Relaxed structures: I-4 Cu2ZnSnS4(100) on F-43m BeTe(100)

1 cell of Cu2ZnSnS4(100) on 4 of BeTe(100), with [010] along [001]; the film is strained by +4.8% and +4.6% in the plane and −6.7% along its normal. The learned potential PET-MAD placed the film on the substrate, for up to three pairs of terminations. DFT then relaxed up to 6 Å on each side of the interface, with the rest of the substrate held and the rest of the film rigid, and the same atoms of each slab alone.

The interface (28 Be, 18 Cu, 36 S, 9 Sn, 28 Te and 9 Zn atoms), relaxed in r2SCAN+rVV10:
128
Lattice="3.9915 3.9915 0 -7.983 7.983 0 0 0 56" pbc="T T F"
Te -1.99 3.984 6.552
Te -5.982 7.976 6.552
Be -3.439 3.992 8.31
Be -0.546 3.994 8.316
Be -7.43 7.983 8.31
Be -4.538 7.985 8.316
Te 0 1.996 9.562
Te -3.992 5.988 9.562
Te 0.002 5.991 9.564
Te -3.99 9.982 9.564
Be 1.996 2.022 10.987
Be -1.996 6.014 10.987
Be 1.996 5.963 10.987
Be -1.995 9.955 10.987
Te -1.996 3.991 12.39
Te 1.996 3.991 12.39
Te -5.987 7.983 12.39
Te -1.996 7.983 12.39
Be 0 0 13.801
Be -3.991 3.991 13.801
Be 0 3.991 13.801
Be -3.991 7.983 13.801
Te 0 1.996 15.212
Te -3.991 5.987 15.212
Te 0 5.987 15.212
Te -3.991 9.979 15.212
Be -1.996 1.996 16.623
Be 1.996 1.996 16.623
Be -5.987 5.987 16.623
Be -1.996 5.987 16.623
Te -1.996 3.991 18.035
Te 1.996 3.991 18.035
Te -5.987 7.983 18.035
Te -1.996 7.983 18.035
Be 0 0 19.446
Be -3.991 3.991 19.446
Be 0 3.991 19.446
Be -3.991 7.983 19.446
Te -0.007 2.007 20.846
Te -3.998 5.974 20.845
Te -3.986 9.987 20.826
Te 0.007 5.984 20.883
Be 2.005 2.05 22.202
Be -2.014 9.94 22.235
Be -1.965 2.018 22.306
Be -2.02 5.973 22.268
Te -5.958 8.019 23.534
Te -2.036 4.011 23.741
Te 2.023 3.987 23.705
Te -1.999 7.952 23.702
Be -4.039 7.454 24.819
Be 0.115 0.325 24.94
Be 0.046 4.431 25.102
Be -0.069 7.795 25.278
Te -0.439 2.302 26.252
S -0.174 6.014 26.395
Te -4.208 5.881 26.533
S -7.201 8.221 26.843
Cu -1.988 5.824 27.887
Zn 1.602 5.785 27.975
Sn -5.04 9.661 28.034
Cu -2.027 9.913 28.406
S -2.003 3.839 29.137
S 1.901 3.805 29.146
S -2.07 7.766 29.201
S -5.924 7.808 29.615
Cu -0.038 3.744 30.418
Cu -4.149 11.799 30.418
Sn -0.007 7.787 30.556
Zn -3.911 7.719 30.712
S -0.077 1.806 31.69
S -0.02 5.671 31.793
S -3.915 9.846 31.761
S -3.984 5.775 31.979
Cu -1.995 5.768 33.062
Zn 2.005 5.757 33.062
Sn -5.996 9.764 33.067
Cu -2.018 9.773 33.057
S -2.053 7.775 34.223
S -1.929 3.791 34.268
S 1.986 3.832 34.416
S -6.006 7.682 34.368
Cu -0.023 3.786 35.573
Zn -3.982 7.753 35.578
Sn -0.009 7.769 35.583
Cu -3.99 11.756 35.578
S -0.058 1.788 36.739
S -3.925 9.778 36.784
S -0.019 5.687 36.884
S -4.002 5.828 36.932
Cu -1.995 5.768 38.093
Zn 2.005 5.757 38.094
Sn -5.996 9.764 38.099
Cu -2.018 9.773 38.089
S -1.929 3.791 39.3
S -2.053 7.775 39.255
S 1.986 3.832 39.448
S -6.006 7.682 39.4
Cu -0.023 3.786 40.605
Zn -3.982 7.753 40.61
Sn -0.009 7.769 40.615
Cu -3.99 11.756 40.609
S -0.058 1.788 41.77
S -3.925 9.778 41.816
S -0.019 5.687 41.916
S -4.002 5.828 41.964
Cu -1.995 5.768 43.125
Zn 2.005 5.757 43.126
Sn -5.996 9.764 43.131
Cu -2.018 9.773 43.121
S -1.894 3.812 44.313
S -2.088 7.784 44.279
S -5.98 7.668 44.444
S 1.971 3.819 44.477
Sn -0.003 7.789 45.558
Cu -3.997 11.679 45.626
Cu -0.027 3.773 45.7
Zn -3.98 7.842 45.723
S -0.057 1.699 46.753
S 0.032 5.803 46.919
S -4.121 9.8 46.973
S -3.844 5.795 47.055
Cu -2.005 9.819 47.345
Cu -1.847 5.018 47.888
Zn 2.065 5.797 48.135
Sn -6.288 9.382 48.55
S 1.032 3.815 49.409
S -1.097 3.686 49.491

The strained slab of I-4 Cu2ZnSnS4(100) alone (18 Cu, 36 S, 9 Sn and 9 Zn atoms), relaxed in r2SCAN+rVV10:
72
Lattice="3.9915 3.9915 0 -7.983 7.983 0 0 0 35.84" pbc="T T F"
S 0.059 4.882 6.543
S -0.062 2.735 6.568
Sn -5.62 10.07 7.453
Zn 1.977 5.719 7.86
Cu -1.294 5.622 8.111
Cu -2.062 9.766 8.629
S -2.036 7.617 8.943
S -6.02 7.887 9.014
S -2.021 3.737 9.105
S 2.084 3.854 9.236
Cu 0.016 3.77 10.319
Zn -4.084 7.745 10.297
Sn -0.041 7.762 10.444
Cu -3.9 11.739 10.351
S -0.041 1.79 11.536
S -3.912 9.748 11.562
S -0.037 5.665 11.689
S -4.011 5.85 11.722
Cu -1.995 5.767 12.89
Zn 2.005 5.755 12.89
Sn -5.996 9.763 12.895
Cu -2.018 9.772 12.886
S -1.929 3.789 14.096
S -2.053 7.774 14.051
S 1.986 3.83 14.244
S -6.006 7.681 14.196
Cu -0.023 3.784 15.402
Zn -3.982 7.751 15.406
Sn -0.009 7.767 15.411
Cu -3.99 11.754 15.406
S -0.058 1.787 16.567
S -3.925 9.777 16.612
S -0.019 5.685 16.712
S -4.002 5.826 16.76
Cu -1.995 5.767 17.922
Zn 2.005 5.755 17.922
Sn -5.996 9.763 17.927
Cu -2.018 9.772 17.918
S -1.929 3.789 19.128
S -2.053 7.774 19.083
S -6.006 7.681 19.228
S 1.986 3.83 19.276
Cu -0.023 3.784 20.434
Zn -3.982 7.751 20.438
Sn -0.009 7.767 20.443
Cu -3.99 11.754 20.438
S -0.058 1.787 21.599
S -3.925 9.777 21.644
S -0.019 5.685 21.744
S -4.002 5.826 21.792
Cu -2.018 9.772 22.95
Cu -1.995 5.767 22.954
Zn 2.005 5.755 22.954
Sn -5.996 9.763 22.959
S -1.894 3.81 24.141
S -2.088 7.783 24.107
S 1.971 3.818 24.305
S -5.98 7.666 24.272
Sn -0.003 7.788 25.386
Cu -0.027 3.771 25.528
Cu -3.997 11.677 25.454
Zn -3.98 7.84 25.551
S -0.057 1.697 26.581
S 0.032 5.801 26.747
S -4.121 9.798 26.801
S -3.844 5.793 26.883
Cu -2.005 9.817 27.173
Cu -1.847 5.017 27.716
Zn 2.065 5.796 27.963
Sn -6.288 9.38 28.378
S 1.032 3.813 29.238
S -1.097 3.684 29.319

The interface (28 Be, 18 Cu, 36 S, 9 Sn, 28 Te and 9 Zn atoms), relaxed in r2SCAN+rVV10:
128
Lattice="3.9915 3.9915 0 -7.983 7.983 0 0 0 56" pbc="T T F"
Te -1.991 3.789 7.051
Te 1.998 4.192 7.053
Te -5.982 7.781 7.051
Te -1.994 8.183 7.053
Be -1.915 5.987 7.296
Be -5.907 9.978 7.296
Be 0.003 0.01 8.515
Be -3.988 4.002 8.515
Be 0.004 3.984 8.518
Be -3.988 7.975 8.518
Te 0.015 1.995 9.974
Te -3.977 5.987 9.974
Te -0.015 5.99 9.965
Te -4.006 9.981 9.965
Be -1.996 1.996 11.371
Be 1.996 1.996 11.371
Be -5.987 5.987 11.371
Be -1.996 5.987 11.371
Te -1.996 3.991 12.782
Te 1.996 3.991 12.782
Te -5.987 7.983 12.782
Te -1.996 7.983 12.782
Be 0 0 14.193
Be -3.991 3.991 14.193
Be 0 3.991 14.193
Be -3.991 7.983 14.193
Te 0 1.996 15.605
Te -3.991 5.987 15.605
Te 0 5.987 15.605
Te -3.991 9.979 15.605
Be -1.996 1.996 17.016
Be 1.996 1.996 17.016
Be -5.987 5.987 17.016
Be -1.996 5.987 17.016
Te -1.996 3.991 18.427
Te 1.996 3.991 18.427
Te -5.987 7.983 18.427
Te -1.996 7.983 18.427
Be 0.002 0.003 19.841
Be -3.992 3.992 19.839
Be 0 3.988 19.84
Be -3.992 7.987 19.841
Te 0.018 1.995 21.236
Te -4.021 5.994 21.225
Te 0.014 5.982 21.224
Te -4.014 9.985 21.233
Be -2.002 5.997 22.632
Be 2.02 5.947 22.666
Be -6.022 6.04 22.678
Be -5.985 9.971 22.705
Te -2.046 3.977 23.994
Te -2.017 8.002 24
Te 2.083 3.978 24.116
Te -6.087 8.007 24.121
Be -0.021 4.544 25.07
Be -4.01 7.39 25.128
S -4.028 5.9 26.374
S -0.076 5.963 26.419
Sn -1.696 2.001 27.374
Zn -2.087 5.813 27.581
Cu -5.698 5.885 27.802
Cu 1.033 1.971 28.069
S -6.422 7.876 28.627
S 1.703 3.918 28.823
S -2.172 7.936 28.752
S -2.271 3.934 28.948
Cu -0.256 3.884 30.014
Sn -4.297 7.905 29.969
Zn 3.648 3.818 30.058
Cu -0.279 7.92 30.05
S -0.337 5.901 31.224
S -0.216 1.89 31.264
S -4.306 5.859 31.352
S -4.292 9.899 31.411
Cu 1.686 1.919 32.562
Zn -2.273 5.885 32.567
Sn 1.699 5.901 32.572
Cu -2.282 9.888 32.566
S -6.332 7.904 33.728
S -2.216 7.911 33.773
S 1.69 3.819 33.873
S -2.293 3.96 33.921
Cu -0.286 3.901 35.083
Zn 3.714 3.889 35.083
Sn -4.288 7.897 35.088
Cu -0.31 7.906 35.078
S -0.345 5.908 36.244
S -0.221 1.923 36.289
S -4.298 5.815 36.389
S -4.289 9.947 36.437
Cu 1.686 1.919 37.594
Zn -2.273 5.885 37.599
Sn 1.699 5.901 37.604
Cu -2.282 9.888 37.598
S -6.332 7.904 38.76
S -2.216 7.911 38.805
S 1.69 3.819 38.905
S -2.293 3.96 38.953
Cu -0.286 3.901 40.114
Zn 3.714 3.889 40.115
Sn -4.288 7.897 40.12
Cu -0.31 7.906 40.11
S -0.221 1.923 41.321
S -0.345 5.908 41.276
S -4.298 5.815 41.421
S -4.289 9.947 41.469
Cu 1.686 1.919 42.626
Zn -2.273 5.885 42.631
Sn 1.699 5.901 42.636
Cu -2.282 9.888 42.63
S -6.366 7.913 43.784
S -2.182 7.931 43.818
S 1.716 3.805 43.949
S -2.308 3.947 43.982
Cu -0.293 3.824 45.131
Sn -4.281 7.918 45.063
Zn 3.715 3.978 45.228
Cu -0.315 7.893 45.205
S -0.344 5.819 46.258
S -4.247 5.931 46.424
S -0.417 1.945 46.478
S -4.131 9.915 46.56
Cu 1.699 1.964 46.85
Cu -2.135 9.138 47.393
Zn -2.214 5.925 47.64
Sn 1.408 5.519 48.055
S -3.247 3.943 48.915
S -1.385 7.806 48.996

The interface (28 Be, 18 Cu, 36 S, 9 Sn, 28 Te and 9 Zn atoms), relaxed in r2SCAN+rVV10:
128
Lattice="3.9915 3.9915 0 -7.983 7.983 0 0 0 57.6" pbc="T T F"
Te -1.99 3.984 7.111
Te -5.982 7.976 7.111
Be -3.439 3.992 8.869
Be -0.546 3.994 8.876
Be -7.43 7.983 8.869
Be -4.538 7.985 8.876
Te 0 1.996 10.121
Te -3.992 5.988 10.121
Te 0.002 5.991 10.123
Te -3.99 9.982 10.123
Be 1.996 2.022 11.546
Be -1.996 6.014 11.546
Be 1.996 5.963 11.546
Be -1.995 9.955 11.546
Te -1.996 3.991 12.949
Te 1.996 3.991 12.949
Te -5.987 7.983 12.949
Te -1.996 7.983 12.949
Be 0 0 14.36
Be -3.991 3.991 14.36
Be 0 3.991 14.36
Be -3.991 7.983 14.36
Te 0 1.996 15.771
Te -3.991 5.987 15.771
Te 0 5.987 15.771
Te -3.991 9.979 15.771
Be -1.996 1.996 17.183
Be 1.996 1.996 17.183
Be -5.987 5.987 17.183
Be -1.996 5.987 17.183
Te -1.996 3.991 18.594
Te 1.996 3.991 18.594
Te -5.987 7.983 18.594
Te -1.996 7.983 18.594
Be 0 0 20.005
Be -3.991 3.991 20.005
Be 0 3.991 20.005
Be -3.991 7.983 20.005
Te 0.001 1.974 21.418
Te -3.994 5.959 21.418
Te 0.001 5.965 21.418
Te -3.995 9.951 21.418
Be -1.997 5.896 22.824
Be 2.001 5.922 22.83
Be -5.989 9.901 22.836
Be -2.004 9.876 22.825
Te 1.98 3.928 24.216
Te -5.978 7.852 24.215
Te -2.005 3.919 24.268
Te -1.984 7.848 24.266
Be -4.001 7.701 25.646
Be -3.995 11.877 25.596
Be 0.012 3.987 25.675
Be 0.002 7.819 25.714
S -4.027 5.756 26.841
S 0.072 5.899 26.839
Te -0.04 1.912 26.945
Te -4.034 9.775 26.911
Sn -1.952 5.79 28.283
Cu 1.828 5.766 28.327
Zn -1.941 9.773 28.358
Cu -6.026 9.741 28.5
S -2.036 3.741 29.623
S 1.914 3.804 29.551
S -5.879 7.76 29.631
S -1.968 7.795 29.684
Zn -0.002 3.73 30.893
Cu 0.019 7.726 30.893
Cu -3.955 7.753 30.908
Sn -4.005 11.747 30.891
S -4.038 5.744 32.071
S 0.069 5.761 32.107
S -4.006 9.664 32.21
S -0.006 1.819 32.257
Sn -2.001 5.754 33.433
Cu 1.977 5.763 33.424
Cu -5.982 9.741 33.428
Zn -1.982 9.729 33.428
S 1.942 3.765 34.589
S -5.916 7.763 34.634
S -2.01 3.672 34.735
S -2.001 7.804 34.782
Zn 0.014 3.742 35.944
Cu 0.006 7.745 35.944
Cu -4.01 7.759 35.94
Sn -3.996 11.741 35.949
S -4.045 5.761 37.105
S 0.071 5.768 37.15
S -0.006 1.817 37.298
S -4.006 9.659 37.251
Sn -2.001 5.754 38.465
Cu 1.977 5.763 38.456
Cu -5.982 9.741 38.46
Zn -1.982 9.729 38.46
S 1.942 3.765 39.621
S -5.916 7.763 39.666
S -2.01 3.672 39.767
S -2.001 7.804 39.814
Zn 0.014 3.742 40.976
Cu 0.006 7.745 40.976
Cu -4.01 7.759 40.972
Sn -3.996 11.741 40.981
S -4.045 5.761 42.137
S 0.071 5.768 42.182
S -0.006 1.817 42.33
S -4.006 9.659 42.283
Sn -2.001 5.754 43.497
Cu 1.977 5.763 43.488
Cu -5.982 9.741 43.492
Zn -1.982 9.729 43.492
S 1.92 3.758 44.647
S -5.894 7.77 44.687
S -2.015 3.673 44.794
S -2.007 7.809 44.85
Zn -0.003 3.779 46.04
Cu -4.015 7.804 46.044
Sn -3.993 11.765 45.975
Cu 0.003 7.754 46.051
S -3.951 5.79 47.183
S -0.011 5.766 47.232
S -0.148 1.801 47.416
S -3.878 9.731 47.368
Cu -6 9.749 47.673
Zn -1.734 9.038 48.326
Cu -2.216 2.425 48.362
Sn -1.984 5.67 48.8
S -2.155 7.711 50.004
S -1.882 3.724 50.058

The strained slab of I-4 Cu2ZnSnS4(100) alone (18 Cu, 36 S, 9 Sn and 9 Zn atoms), relaxed in r2SCAN+rVV10:
72
Lattice="3.9915 3.9915 0 -7.983 7.983 0 0 0 38.4" pbc="T T F"
S 0.04 3.898 7.608
S -3.968 4.193 7.657
Sn -1.919 4.03 8.845
Cu 1.317 4.284 9.321
Zn -1.305 7.774 9.341
Cu -5.974 8.045 9.947
S 1.949 2.194 10.219
S -2.004 9.917 10.277
S -2.025 2.074 10.432
S -2.053 5.993 10.466
Zn -0.022 2.06 11.608
Cu -0.03 6.036 11.598
Cu -4.086 6.065 11.611
Sn -4.037 10.026 11.68
S -0.071 8.044 12.816
S 0.065 4.067 12.862
S -0.01 0.126 12.992
S -4.02 7.937 12.968
Sn -2.011 4.045 14.176
Cu 1.967 4.053 14.166
Cu -5.992 8.031 14.171
Zn -1.992 8.02 14.171
S 1.932 2.056 15.332
S -5.927 6.054 15.377
S 1.971 5.954 15.477
S -2.012 6.095 15.525
Zn 0.003 2.033 16.687
Cu -4.02 6.049 16.683
Cu -0.005 6.036 16.687
Sn -4.007 10.032 16.692
S -0.064 8.043 17.848
S 0.061 4.059 17.893
S -0.016 0.108 18.041
S -4.016 7.95 17.993
Sn -2.011 4.045 19.208
Cu 1.967 4.053 19.198
Cu -5.992 8.031 19.203
Zn -1.992 8.02 19.203
S 1.932 2.056 20.364
S -5.927 6.054 20.409
S 1.971 5.954 20.509
S -2.012 6.095 20.557
Zn 0.003 2.033 21.719
Cu -4.02 6.049 21.715
Cu -0.005 6.036 21.719
Sn -4.007 10.032 21.724
S 0.061 4.059 22.925
S -0.064 8.043 22.88
S -4.016 7.95 23.025
S -0.016 0.108 23.073
Sn -2.011 4.045 24.24
Cu 1.967 4.053 24.23
Cu -5.992 8.031 24.235
Zn -1.992 8.02 24.235
S 1.91 2.049 25.389
S -5.905 6.061 25.43
S 1.966 5.955 25.537
S -2.017 6.099 25.593
Sn -4.004 10.056 26.717
Zn -0.014 2.07 26.782
Cu -0.008 6.045 26.794
Cu -4.026 6.095 26.786
S -3.962 4.08 27.926
S -0.021 4.057 27.974
S -3.889 8.022 28.11
S 3.833 4.083 28.159
Cu -6.011 8.039 28.416
Cu 1.764 4.707 29.105
Zn -1.745 7.329 29.069
Sn -1.995 3.961 29.543
S -2.166 6.002 30.747
S -1.893 2.015 30.8
